Relaxed structures from a DFT study of Al on Mo's site in free-standing monolayer 2H-MoTe2

They can include metastable forms and reference structures, such as a clean host or a free molecule. Learned potentials proposed many of the starting structures, and made any amorphous part.

A slab (AlMo35Te72, charge +2, net moment 3 μB), relaxed in r2SCAN+rVV10:
108
Lattice="21.2375 0 0 -10.6187 18.3922 0 0 0 20" pbc="T T F"
Te 7.013 14.239 8.124
Te -7.023 14.251 8.126
Te 10.618 14.29 8.142
Te -8.655 17.305 8.076
Te 5.215 17.345 8.107
Te 8.626 17.286 8.083
Te -5.219 17.357 8.131
Te 3.545 2.077 8.203
Te 7.095 2.052 8.199
Te 10.622 2.052 8.177
Te 14.162 2.052 8.201
Te 17.722 2.059 8.205
Te -1.757 5.148 8.153
Te 1.765 5.148 8.173
Te 5.308 5.126 8.209
Te 8.851 5.116 8.195
Te 12.391 5.115 8.203
Te 15.938 5.117 8.208
Te -3.543 8.164 8.218
Te 0.004 8.162 8.239
Te 3.547 8.176 8.201
Te 7.084 8.172 8.187
Te 10.619 8.175 8.189
Te 14.156 8.171 8.18
Te -5.298 11.22 8.187
Te -1.763 11.23 8.187
Te 1.764 11.232 8.193
Te 5.298 11.217 8.184
Te 8.839 11.229 8.18
Te 12.398 11.226 8.183
Te -3.521 14.292 8.199
Te -0.001 14.293 8.182
Te 3.521 14.288 8.197
Te -1.747 17.37 8.185
Te 1.755 17.371 8.195
Te -0.009 2.009 8.526
Al 10.609 17.932 9.751
Mo -8.773 15.234 9.922
Mo 8.758 15.211 9.921
Mo 3.707 0.006 9.95
Mo 10.619 0.021 9.988
Mo 5.325 3.076 9.997
Mo 8.87 3.068 9.99
Mo 12.382 3.055 9.99
Mo 15.942 3.072 10
Mo -3.502 6.099 10.013
Mo -0.011 6.079 10.032
Mo 3.516 6.143 10.009
Mo 7.082 6.144 9.996
Mo 10.616 6.14 9.991
Mo 14.173 6.145 9.997
Mo -1.778 9.208 10.004
Mo 1.79 9.202 10.003
Mo 5.323 9.19 9.994
Mo 8.847 9.199 9.986
Mo 12.396 9.188 9.986
Mo 15.904 9.188 9.995
Mo -3.532 12.239 9.988
Mo 3.54 12.242 9.988
Mo -7.064 12.264 9.977
Mo -0.004 12.258 9.993
Mo 7.06 12.257 9.978
Mo 10.616 12.262 9.961
Mo -5.32 15.337 9.966
Mo -1.749 15.33 9.986
Mo 1.753 15.321 9.986
Mo 5.317 15.346 9.965
Mo -3.519 18.377 9.984
Mo 3.552 18.378 9.983
Mo 6.866 18.386 9.955
Mo 1.895 3.248 10.061
Mo -1.891 3.277 10.063
Te 8.76 17.387 11.646
Te 10.617 14.329 11.723
Te -8.796 17.399 11.658
Te 3.585 2.028 11.802
Te 7.102 2.043 11.782
Te 10.622 2.048 11.802
Te 14.153 2.04 11.78
Te 17.682 2.015 11.807
Te 0.004 2.268 11.776
Te 5.319 5.121 11.791
Te 8.855 5.114 11.789
Te 12.386 5.112 11.782
Te 15.925 5.114 11.797
Te -3.554 8.182 11.789
Te 0.004 8.19 11.786
Te 3.557 8.192 11.803
Te 7.092 8.18 11.797
Te 10.618 8.182 11.787
Te 14.147 8.179 11.805
Te -5.311 11.238 11.787
Te -1.769 11.246 11.803
Te 1.769 11.247 11.796
Te 5.311 11.234 11.79
Te 8.851 11.249 11.772
Te 12.385 11.247 11.767
Te -7.066 14.295 11.786
Te -3.539 14.304 11.762
Te -0.001 14.3 11.795
Te 3.54 14.299 11.763
Te 7.055 14.286 11.788
Te 5.243 17.341 11.826
Te -5.256 17.354 11.803
Te -1.753 17.369 11.789
Te 1.762 17.371 11.778
Te -1.782 5.199 11.924
Te 1.792 5.199 11.9

A slab (AlMo35Te72, charge +2, net moment 3 μB), relaxed in r2SCAN+rVV10:
108
Lattice="21.2375 0 0 -10.6187 18.3922 0 0 0 20" pbc="T T F"
Te -1.768 5.171 8.113
Te 1.778 5.171 8.135
Te 5.229 17.344 8.136
Te 7.1 2.048 8.206
Te 14.156 2.046 8.21
Te 17.697 2.038 8.197
Te 3.568 2.053 8.198
Te 10.621 2.052 8.185
Te 5.312 5.125 8.209
Te 8.852 5.118 8.202
Te 12.388 5.116 8.208
Te 15.933 5.118 8.206
Te -3.546 8.173 8.213
Te 0.005 8.174 8.228
Te 3.552 8.185 8.197
Te 7.087 8.178 8.192
Te 10.618 8.181 8.199
Te 14.152 8.178 8.187
Te -5.302 11.228 8.198
Te -1.765 11.238 8.19
Te 1.766 11.239 8.195
Te 5.303 11.226 8.195
Te 8.844 11.241 8.202
Te 12.393 11.238 8.206
Te -7.039 14.271 8.162
Te -3.529 14.298 8.217
Te -0.001 14.296 8.191
Te 3.529 14.295 8.216
Te 7.03 14.264 8.16
Te 10.617 14.311 8.205
Te -8.729 17.344 8.219
Te 8.7 17.33 8.225
Te -5.237 17.356 8.157
Te -1.75 17.371 8.197
Te 1.757 17.371 8.205
Te -0.003 2.115 8.391
Mo 3.716 0.006 9.996
Mo 10.619 0.023 9.998
Mo 5.328 3.076 9.998
Mo 8.871 3.07 9.998
Mo 12.38 3.057 9.998
Mo 15.941 3.072 9.999
Mo 1.9 3.252 10
Mo 19.339 3.282 10.001
Mo -3.497 6.1 9.999
Mo -0.012 6.073 10
Mo 3.513 6.144 9.999
Mo 7.081 6.148 9.999
Mo 10.617 6.144 9.998
Mo 14.172 6.148 9.999
Mo -1.778 9.209 9.999
Mo 1.792 9.204 9.999
Mo 5.324 9.191 9.999
Mo 8.845 9.2 9.998
Mo 12.395 9.19 9.998
Mo 15.907 9.188 9.999
Mo -3.531 12.239 9.998
Mo 3.537 12.242 9.998
Mo -7.061 12.265 9.998
Mo -0.002 12.258 9.998
Mo 7.058 12.261 9.998
Mo 10.617 12.262 9.997
Mo -8.766 15.22 9.995
Mo 8.755 15.202 9.995
Mo -5.32 15.339 9.997
Mo -1.748 15.329 9.998
Mo 1.75 15.323 9.998
Mo 5.318 15.348 9.997
Al 10.609 18.091 9.99
Mo -3.521 18.378 9.998
Mo 3.551 18.375 9.998
Mo 6.859 18.388 9.997
Te -0.002 2.121 11.614
Te 7.1 2.048 11.791
Te 14.155 2.046 11.786
Te 17.696 2.036 11.8
Te 3.569 2.051 11.799
Te 10.621 2.052 11.811
Te 5.313 5.124 11.789
Te 8.852 5.118 11.795
Te 12.388 5.116 11.788
Te 15.932 5.118 11.792
Te -3.546 8.174 11.785
Te 0.005 8.175 11.771
Te 3.552 8.185 11.801
Te 7.088 8.179 11.805
Te 10.618 8.181 11.798
Te 14.151 8.178 11.81
Te -5.303 11.229 11.799
Te -1.765 11.239 11.807
Te 1.766 11.239 11.802
Te 5.303 11.227 11.801
Te 8.845 11.242 11.793
Te 12.392 11.239 11.789
Te -7.04 14.273 11.831
Te -3.53 14.298 11.778
Te -0.001 14.296 11.805
Te 3.53 14.296 11.779
Te 7.032 14.265 11.834
Te 10.617 14.312 11.787
Te -8.734 17.348 11.768
Te 8.705 17.334 11.761
Te -5.238 17.356 11.837
Te -1.75 17.371 11.799
Te 1.757 17.371 11.791
Te -1.768 5.173 11.887
Te 1.779 5.172 11.865
Te 5.23 17.344 11.858

A slab (AlMo35Te72, charge +2, net moment 1 μB), relaxed in r2SCAN+rVV10:
108
Lattice="21.2375 0 0 -10.6187 18.3922 0 0 0 20" pbc="T T F"
Te -7.021 14.25 8.119
Te 7.009 14.237 8.116
Te 10.617 14.293 8.137
Te -8.653 17.305 8.071
Te 5.212 17.345 8.104
Te 8.621 17.282 8.077
Te -5.218 17.36 8.127
Te 3.548 2.081 8.2
Te 7.096 2.055 8.198
Te 10.622 2.055 8.177
Te 14.163 2.054 8.201
Te 17.72 2.06 8.206
Te -1.757 5.148 8.164
Te 1.764 5.145 8.184
Te 5.307 5.129 8.213
Te 8.851 5.119 8.196
Te 12.392 5.117 8.205
Te 15.941 5.119 8.213
Te -3.539 8.162 8.225
Te 0.005 8.16 8.246
Te 3.544 8.175 8.205
Te 7.082 8.172 8.187
Te 10.619 8.175 8.187
Te 14.159 8.171 8.183
Te -5.295 11.218 8.185
Te -1.762 11.227 8.189
Te 1.762 11.228 8.194
Te 5.295 11.215 8.182
Te 8.838 11.228 8.175
Te 12.399 11.226 8.178
Te -3.52 14.29 8.197
Te -0.002 14.291 8.18
Te 3.518 14.287 8.194
Te -1.746 17.371 8.183
Te 1.753 17.373 8.193
Te -0.012 2.005 8.529
Al 10.605 17.931 9.743
Mo 3.707 0.01 9.945
Mo -8.768 15.232 9.916
Mo 8.752 15.207 9.915
Mo 10.618 0.024 9.987
Mo 5.327 3.077 9.999
Mo 8.872 3.07 9.99
Mo 12.382 3.055 9.991
Mo 15.941 3.073 10.004
Mo -3.502 6.099 10.022
Mo -0.011 6.08 10.041
Mo 3.517 6.146 10.016
Mo 7.084 6.145 9.998
Mo 10.616 6.143 9.992
Mo 14.174 6.146 10
Mo -1.775 9.208 10.011
Mo 1.791 9.202 10.01
Mo 5.322 9.191 9.996
Mo 8.847 9.199 9.983
Mo 12.395 9.189 9.984
Mo 15.906 9.189 9.998
Mo -3.531 12.238 9.987
Mo 3.538 12.241 9.987
Mo -7.063 12.264 9.971
Mo -0.004 12.258 9.995
Mo 7.059 12.258 9.973
Mo 10.617 12.263 9.954
Mo -5.321 15.337 9.961
Mo -1.748 15.33 9.984
Mo 1.752 15.321 9.984
Mo 5.317 15.345 9.96
Mo -3.518 18.379 9.982
Mo 3.553 18.378 9.981
Mo 6.861 18.385 9.953
Mo 1.895 3.237 10.067
Mo 19.346 3.271 10.067
Te 8.754 17.379 11.643
Te 10.617 14.331 11.715
Te -8.796 17.396 11.651
Te 3.592 2.022 11.804
Te 7.105 2.042 11.783
Te 10.621 2.049 11.802
Te 14.151 2.039 11.781
Te 17.678 2.008 11.808
Te 0.002 2.258 11.781
Te 5.322 5.122 11.795
Te 8.856 5.115 11.791
Te 12.384 5.113 11.783
Te 15.923 5.113 11.804
Te -3.553 8.184 11.796
Te 0.006 8.191 11.795
Te 3.559 8.195 11.81
Te 7.094 8.183 11.798
Te 10.618 8.185 11.786
Te 14.146 8.183 11.806
Te -5.312 11.241 11.787
Te -1.769 11.249 11.806
Te 1.77 11.249 11.8
Te 5.311 11.236 11.789
Te 8.852 11.252 11.766
Te 12.385 11.25 11.762
Te -7.065 14.295 11.782
Te -3.541 14.305 11.758
Te -0.001 14.302 11.794
Te 3.539 14.301 11.759
Te 7.053 14.285 11.785
Te 5.241 17.338 11.823
Te -5.257 17.353 11.798
Te -1.754 17.37 11.787
Te 1.76 17.372 11.776
Te -1.782 5.194 11.929
Te 1.796 5.194 11.903

A slab (AlMo35Te72, charge +2, net moment 5 μB), relaxed in r2SCAN+rVV10:
108
Lattice="21.2375 0 0 -10.6187 18.3922 0 0 0 20" pbc="T T F"
Te -1.792 5.187 8.144
Te -7.023 14.247 8.146
Te 7.038 14.28 8.131
Te 5.266 17.348 8.131
Te 3.531 2.038 8.201
Te 7.079 2.041 8.197
Te 10.612 2.044 8.192
Te 14.148 2.038 8.214
Te 17.684 2.064 8.203
Te -0.035 2.181 8.204
Te 5.307 5.111 8.198
Te 8.84 5.105 8.194
Te 12.381 5.11 8.198
Te 15.922 5.124 8.192
Te 1.779 5.17 8.163
Te -3.542 8.192 8.195
Te 0.006 8.189 8.205
Te 3.544 8.189 8.189
Te 7.076 8.17 8.19
Te 10.616 8.169 8.198
Te 14.152 8.172 8.196
Te -5.296 11.229 8.195
Te -1.763 11.244 8.193
Te 1.771 11.246 8.191
Te 5.309 11.231 8.194
Te 8.839 11.235 8.215
Te 12.398 11.229 8.19
Te -3.523 14.303 8.204
Te 0.006 14.303 8.191
Te 3.545 14.309 8.231
Te 10.629 14.285 8.203
Te -8.746 17.272 8.202
Te -5.25 17.349 8.163
Te -1.755 17.368 8.189
Te 1.761 17.375 8.193
Te 8.814 17.352 8.388
Mo 10.616 0.004 9.996
Mo 17.486 0.014 10.002
Al 0.28 0.157 9.976
Mo 5.305 3.063 9.992
Mo 8.85 3.063 9.995
Mo 12.369 3.068 9.996
Mo 15.917 3.091 9.996
Mo -1.853 3.235 9.991
Mo 1.816 3.196 9.988
Mo -0.014 6.13 9.992
Mo 7.078 6.136 9.995
Mo 10.605 6.123 9.995
Mo 14.158 6.13 9.995
Mo -3.538 6.151 9.994
Mo 3.537 6.156 9.993
Mo -1.768 9.208 9.994
Mo 1.784 9.212 9.995
Mo 5.312 9.191 9.996
Mo 8.839 9.179 9.996
Mo 12.387 9.199 9.995
Mo 15.923 9.193 9.995
Mo 3.546 12.236 9.997
Mo 10.636 12.241 9.996
Mo -7.062 12.252 9.994
Mo -3.529 12.259 9.994
Mo 0.004 12.263 9.995
Mo 7.049 12.293 9.998
Mo 8.754 15.138 10.002
Mo -8.743 15.173 9.991
Mo -5.316 15.315 9.992
Mo -1.751 15.332 9.995
Mo 1.752 15.345 9.997
Mo 5.36 15.357 10
Mo -6.943 18.367 9.988
Mo -3.517 18.38 9.993
Mo 3.551 18.352 9.998
Te 8.796 17.342 11.63
Te 3.528 2.037 11.778
Te 7.077 2.041 11.79
Te 10.611 2.045 11.799
Te 14.148 2.04 11.779
Te 17.687 2.07 11.789
Te -0.037 2.167 11.764
Te 5.306 5.109 11.788
Te 8.84 5.105 11.796
Te 12.381 5.111 11.793
Te 15.923 5.125 11.798
Te -1.79 5.184 11.84
Te 1.778 5.165 11.82
Te -3.542 8.191 11.794
Te 0.006 8.187 11.783
Te 3.543 8.186 11.8
Te 7.076 8.169 11.801
Te 10.616 8.169 11.792
Te 14.153 8.173 11.794
Te -5.297 11.23 11.794
Te -1.764 11.244 11.797
Te 1.77 11.244 11.801
Te 5.308 11.229 11.8
Te 8.84 11.234 11.778
Te 12.399 11.229 11.799
Te -7.024 14.25 11.839
Te -3.526 14.304 11.784
Te 0.004 14.303 11.8
Te 3.543 14.307 11.765
Te 10.636 14.284 11.789
Te -8.759 17.278 11.766
Te -5.256 17.35 11.82
Te -1.758 17.368 11.801
Te 1.759 17.375 11.8
Te 7.036 14.276 11.869
Te 5.261 17.348 11.869

A slab (AlMo35Te72, charge +2, net moment 1 μB), relaxed in r2SCAN+rVV10:
108
Lattice="21.2375 0 0 -10.6187 18.3922 0 0 0 20" pbc="T T F"
Te -1.76 5.177 8.08
Te 1.771 5.182 8.109
Te 5.223 17.328 8.144
Te 3.582 2.041 8.205
Te 7.103 2.038 8.208
Te 10.622 2.037 8.184
Te 14.157 2.038 8.22
Te 17.686 2.031 8.203
Te 5.307 5.121 8.21
Te 8.85 5.105 8.208
Te 12.385 5.104 8.21
Te 15.935 5.118 8.199
Te -3.548 8.164 8.221
Te 0.008 8.165 8.231
Te 3.557 8.182 8.2
Te 7.088 8.168 8.194
Te 10.617 8.161 8.188
Te 14.15 8.165 8.192
Te -5.3 11.218 8.188
Te -1.764 11.227 8.193
Te 1.767 11.231 8.197
Te 5.302 11.218 8.186
Te 8.843 11.215 8.208
Te 12.394 11.213 8.211
Te -7.068 14.265 8.196
Te -3.535 14.279 8.218
Te -0.001 14.285 8.193
Te 3.534 14.279 8.216
Te 7.06 14.257 8.194
Te 10.618 14.256 8.17
Te -5.228 17.338 8.161
Te 8.671 17.336 8.186
Te -8.701 17.354 8.184
Te -1.749 17.355 8.202
Te 1.755 17.355 8.206
Te -0.004 2.02 8.613
Mo 10.622 0.01 10
Mo 12.373 3.047 10
Mo 5.332 3.073 10
Mo 8.875 3.053 10
Mo 15.949 3.088 10
Mo 1.945 3.315 10
Mo 19.292 3.35 10
Mo -0.017 6.05 10
Mo -3.485 6.072 10
Mo 3.499 6.136 10
Mo 7.074 6.137 10
Mo 10.618 6.139 10
Mo 14.178 6.128 10
Mo -1.775 9.197 10
Mo 1.797 9.196 10
Mo 5.327 9.192 10
Mo 8.859 9.17 9.999
Mo 12.38 9.161 9.999
Mo 15.903 9.189 10
Mo -7.052 12.226 10
Mo -3.536 12.22 10
Mo -0.002 12.248 10
Mo 3.543 12.226 10
Mo 7.05 12.223 9.999
Mo 10.617 12.247 9.999
Mo 8.84 15.206 9.999
Mo 12.386 15.22 9.999
Mo -5.313 15.329 10
Mo -1.752 15.31 10
Mo 1.753 15.306 10
Mo 5.31 15.337 9.999
Al 10.605 17.379 9.997
Mo -6.904 18.374 9.999
Mo -3.519 18.366 10
Mo 3.544 18.357 10
Mo 6.87 18.371 9.999
Te -0.004 2.018 11.384
Te 3.582 2.04 11.795
Te 7.103 2.038 11.792
Te 10.622 2.037 11.816
Te 14.157 2.038 11.779
Te 17.686 2.03 11.796
Te 5.307 5.121 11.79
Te 8.851 5.105 11.792
Te 12.385 5.104 11.789
Te 15.935 5.118 11.801
Te -3.548 8.164 11.779
Te 0.009 8.165 11.769
Te 3.557 8.182 11.8
Te 7.089 8.168 11.805
Te 10.617 8.161 11.811
Te 14.149 8.165 11.807
Te -5.301 11.218 11.812
Te -1.764 11.227 11.808
Te 1.768 11.231 11.804
Te 5.302 11.218 11.814
Te 8.844 11.215 11.791
Te 12.393 11.213 11.788
Te -7.069 14.265 11.803
Te -3.535 14.279 11.782
Te -0.001 14.285 11.808
Te 3.534 14.279 11.783
Te 7.061 14.257 11.804
Te 10.618 14.256 11.827
Te -5.229 17.338 11.838
Te 8.672 17.337 11.811
Te -8.703 17.355 11.813
Te -1.749 17.355 11.798
Te 1.755 17.355 11.794
Te -1.76 5.177 11.92
Te 1.771 5.182 11.891
Te 5.223 17.329 11.855

A slab (AlMo35Te72, net moment 3 μB), relaxed in r2SCAN+rVV10:
108
Lattice="21.2375 0 0 -10.6187 18.3922 0 0 0 20" pbc="T T F"
Te 3.535 2.04 8.219
Te 7.084 2.04 8.21
Te 10.62 2.046 8.2
Te 14.156 2.04 8.209
Te 17.704 2.042 8.22
Te 0.002 2.145 8.238
Te 5.308 5.116 8.209
Te 8.849 5.109 8.208
Te 12.389 5.109 8.208
Te 15.931 5.116 8.209
Te -1.78 5.17 8.16
Te 1.783 5.171 8.159
Te -3.543 8.189 8.202
Te 0.001 8.186 8.219
Te 3.546 8.189 8.204
Te 7.082 8.174 8.201
Te 10.618 8.176 8.208
Te 14.156 8.174 8.199
Te -5.299 11.23 8.202
Te -1.763 11.244 8.198
Te 1.766 11.244 8.201
Te 5.301 11.231 8.205
Te 8.843 11.239 8.211
Te 12.395 11.238 8.209
Te -7.031 14.265 8.161
Te -3.53 14.301 8.22
Te 0.002 14.301 8.2
Te 3.533 14.301 8.222
Te 7.034 14.266 8.164
Te 10.619 14.309 8.22
Te -8.758 17.318 8.236
Te 8.765 17.322 8.243
Te -5.248 17.351 8.159
Te -1.754 17.369 8.202
Te 1.758 17.368 8.204
Te 5.255 17.351 8.164
Al 0.002 0.002 9.992
Mo 10.62 0.009 10.001
Mo 5.317 3.071 10
Mo 8.856 3.061 10
Mo 12.384 3.061 10
Mo 15.921 3.071 10
Mo -1.827 3.217 9.999
Mo 1.829 3.219 9.999
Mo 0.002 6.121 9.999
Mo 7.078 6.139 10.001
Mo 10.619 6.131 10
Mo 14.16 6.139 9.999
Mo -3.528 6.153 9.999
Mo 3.53 6.152 10.001
Mo -1.778 9.212 10
Mo 1.78 9.211 10.002
Mo 5.317 9.194 10.003
Mo 8.842 9.194 10.002
Mo 12.396 9.193 10
Mo 15.921 9.192 9.999
Mo -3.53 12.247 10
Mo 3.533 12.248 10.004
Mo -7.055 12.26 10
Mo 0.001 12.263 10.002
Mo 7.056 12.261 10.003
Mo 10.62 12.251 10.002
Mo -8.747 15.201 9.999
Mo 8.752 15.202 10.003
Mo -5.318 15.334 9.999
Mo -1.752 15.329 10.001
Mo 1.754 15.329 10.003
Mo 5.32 15.333 10.003
Mo -6.917 18.366 9.998
Mo -3.526 18.372 10
Mo 3.529 18.373 10.001
Mo 6.922 18.37 10.002
Te 3.533 2.039 11.779
Te 7.083 2.04 11.79
Te 10.62 2.047 11.801
Te 14.155 2.04 11.792
Te 17.705 2.043 11.782
Te 0.001 2.14 11.755
Te 5.308 5.115 11.792
Te 8.849 5.109 11.793
Te 12.39 5.109 11.792
Te 15.931 5.117 11.791
Te -1.78 5.17 11.838
Te 1.782 5.169 11.84
Te -3.544 8.189 11.798
Te 0 8.184 11.781
Te 3.545 8.187 11.8
Te 7.082 8.173 11.802
Te 10.62 8.175 11.793
Te 14.157 8.173 11.801
Te -5.3 11.229 11.798
Te -1.765 11.243 11.804
Te 1.765 11.243 11.804
Te 5.301 11.23 11.801
Te 8.844 11.239 11.794
Te 12.396 11.238 11.792
Te -7.032 14.266 11.838
Te -3.531 14.301 11.781
Te 0 14.301 11.804
Te 3.532 14.302 11.784
Te 7.036 14.266 11.841
Te 10.621 14.311 11.782
Te -8.766 17.323 11.754
Te 8.768 17.324 11.76
Te -5.25 17.351 11.839
Te -1.755 17.369 11.799
Te 1.758 17.37 11.8
Te 5.253 17.353 11.841

A slab (AlMo35Te72, net moment 1 μB), relaxed in r2SCAN+rVV10:
108
Lattice="21.2375 0 0 -10.6187 18.3922 0 0 0 20" pbc="T T F"
Te 3.537 2.041 8.217
Te 7.085 2.039 8.211
Te 10.62 2.046 8.201
Te 14.155 2.039 8.21
Te 17.703 2.042 8.22
Te 0.004 2.143 8.241
Te 5.308 5.117 8.21
Te 8.849 5.109 8.208
Te 12.39 5.109 8.209
Te 15.931 5.115 8.211
Te -1.778 5.169 8.16
Te 1.783 5.171 8.159
Te -3.543 8.188 8.203
Te 0.001 8.185 8.222
Te 3.545 8.189 8.203
Te 7.082 8.174 8.202
Te 10.619 8.176 8.209
Te 14.156 8.173 8.199
Te -5.299 11.229 8.203
Te -1.763 11.243 8.198
Te 1.766 11.244 8.201
Te 5.3 11.23 8.205
Te 8.842 11.238 8.211
Te 12.395 11.238 8.211
Te -7.031 14.266 8.16
Te -3.53 14.301 8.222
Te 0.002 14.3 8.2
Te 3.532 14.301 8.222
Te 7.034 14.266 8.167
Te 10.619 14.308 8.22
Te -8.758 17.321 8.24
Te -5.248 17.35 8.159
Te 8.768 17.324 8.247
Te -1.753 17.368 8.202
Te 1.758 17.368 8.204
Te 5.254 17.351 8.166
Al 0.004 0.001 9.995
Mo 10.619 0.008 10.001
Mo 5.315 3.07 10
Mo 8.857 3.062 10.001
Mo 12.384 3.061 10.001
Mo 15.921 3.069 10.001
Mo -1.832 3.218 10
Mo 1.837 3.221 9.999
Mo 0.003 6.117 10
Mo 7.079 6.138 10.002
Mo 10.619 6.131 10.001
Mo 14.16 6.139 10
Mo -3.525 6.152 10
Mo 3.528 6.154 10.001
Mo -1.779 9.212 10.001
Mo 1.781 9.211 10.002
Mo 5.316 9.193 10.003
Mo 8.843 9.194 10.002
Mo 12.396 9.193 10.001
Mo 15.92 9.192 10
Mo -3.53 12.245 10.001
Mo 3.532 12.248 10.004
Mo -7.054 12.262 10.001
Mo 0 12.262 10.003
Mo 7.055 12.259 10.003
Mo 10.618 12.252 10.002
Mo -8.748 15.194 10
Mo 8.754 15.202 10.004
Mo -5.32 15.336 10
Mo -1.751 15.33 10.002
Mo 1.754 15.327 10.003
Mo 5.318 15.332 10.004
Mo -6.91 18.371 9.999
Mo -3.524 18.369 10.001
Mo 3.527 18.373 10.002
Mo 6.924 18.371 10.004
Te 3.535 2.04 11.782
Te 7.084 2.039 11.79
Te 10.62 2.047 11.802
Te 14.154 2.04 11.793
Te 17.704 2.043 11.784
Te 0.004 2.138 11.753
Te 5.307 5.115 11.792
Te 8.849 5.109 11.794
Te 12.39 5.109 11.793
Te 15.931 5.116 11.791
Te -1.778 5.169 11.84
Te 1.782 5.169 11.841
Te -3.544 8.188 11.798
Te 0 8.183 11.781
Te 3.545 8.188 11.801
Te 7.082 8.173 11.802
Te 10.62 8.175 11.794
Te 14.157 8.173 11.802
Te -5.299 11.229 11.799
Te -1.764 11.243 11.805
Te 1.765 11.243 11.805
Te 5.3 11.229 11.802
Te 8.843 11.238 11.794
Te 12.397 11.238 11.792
Te -7.032 14.267 11.84
Te -3.531 14.301 11.78
Te 0.001 14.3 11.805
Te 3.532 14.301 11.786
Te 7.035 14.265 11.84
Te 10.621 14.31 11.784
Te -8.765 17.325 11.753
Te 8.769 17.324 11.76
Te -5.249 17.35 11.841
Te -1.754 17.368 11.801
Te 1.757 17.369 11.8
Te 5.253 17.352 11.84

A slab (AlMo35Te72, net moment 3 μB), relaxed in r2SCAN+rVV10:
108
Lattice="21.2375 0 0 -10.6187 18.3922 0 0 0 20" pbc="T T F"
Te 10.62 14.257 8.13
Te -8.628 17.3 8.055
Te 8.63 17.299 8.056
Te 7.081 2.048 8.232
Te 10.62 2.046 8.222
Te 14.16 2.048 8.233
Te -1.748 5.145 8.221
Te 1.751 5.145 8.22
Te 5.292 5.118 8.249
Te 8.845 5.108 8.234
Te 12.396 5.108 8.234
Te 15.948 5.118 8.249
Te -3.535 8.177 8.239
Te 3.538 8.176 8.239
Te 7.076 8.166 8.222
Te 10.62 8.162 8.214
Te 14.165 8.166 8.222
Te -5.291 11.22 8.206
Te -1.761 11.232 8.225
Te 1.763 11.233 8.224
Te 5.293 11.22 8.206
Te 8.839 11.215 8.203
Te 12.402 11.215 8.202
Te -7.042 14.259 8.178
Te -3.52 14.287 8.219
Te 0.001 14.294 8.216
Te 3.521 14.287 8.218
Te 7.044 14.258 8.176
Te -5.209 17.348 8.154
Te 5.212 17.348 8.154
Te -1.749 17.366 8.223
Te 1.751 17.366 8.222
Te 3.511 2.066 8.273
Te 17.729 2.066 8.272
Te 0.001 8.169 8.272
Te 0.001 1.887 8.675
Al 10.62 17.587 9.776
Mo 8.847 15.241 9.933
Mo 12.392 15.243 9.934
Mo 10.62 0.006 10.022
Mo 5.322 3.072 10.035
Mo 8.858 3.058 10.024
Mo 12.383 3.058 10.024
Mo 15.919 3.071 10.035
Mo -3.511 6.15 10.048
Mo 3.514 6.149 10.048
Mo 7.074 6.137 10.028
Mo 10.62 6.132 10.021
Mo 14.167 6.137 10.028
Mo -1.781 9.211 10.038
Mo 1.783 9.211 10.038
Mo 5.316 9.2 10.022
Mo 8.853 9.184 10.009
Mo 12.388 9.183 10.009
Mo 15.923 9.199 10.022
Mo -7.056 12.238 9.995
Mo -3.536 12.246 10.014
Mo 3.539 12.246 10.014
Mo 7.058 12.238 9.995
Mo 0.001 12.262 10.024
Mo 10.62 12.256 9.974
Mo -5.298 15.337 9.99
Mo -1.757 15.319 10.015
Mo 1.758 15.319 10.015
Mo 5.3 15.336 9.989
Mo -6.91 18.347 9.979
Mo 6.913 18.347 9.978
Mo -3.523 18.376 10.016
Mo 3.525 18.375 10.016
Mo -1.844 3.26 10.117
Mo 1.846 3.262 10.117
Mo 0.001 6.115 10.076
Te -8.783 17.393 11.71
Te 8.785 17.392 11.709
Te 3.564 2.006 11.812
Te 7.092 2.035 11.817
Te 10.62 2.043 11.825
Te 14.148 2.035 11.817
Te 17.676 2.006 11.812
Te 5.31 5.117 11.826
Te 8.851 5.108 11.815
Te 12.389 5.109 11.815
Te 15.93 5.116 11.826
Te -3.553 8.202 11.833
Te 0.001 8.207 11.829
Te 3.556 8.202 11.833
Te 7.089 8.181 11.817
Te 10.62 8.175 11.812
Te 14.152 8.181 11.818
Te -5.311 11.243 11.815
Te 5.314 11.243 11.815
Te 8.855 11.243 11.783
Te 12.386 11.242 11.784
Te -1.77 11.254 11.826
Te 1.773 11.254 11.826
Te -7.092 14.301 11.769
Te -3.544 14.298 11.794
Te 0.001 14.303 11.82
Te 3.546 14.299 11.794
Te 7.094 14.3 11.768
Te 10.62 14.301 11.761
Te -5.252 17.338 11.837
Te 5.255 17.337 11.835
Te -1.757 17.362 11.814
Te 1.76 17.362 11.814
Te 0.002 2.249 11.853
Te -1.785 5.214 11.944
Te 1.788 5.215 11.945
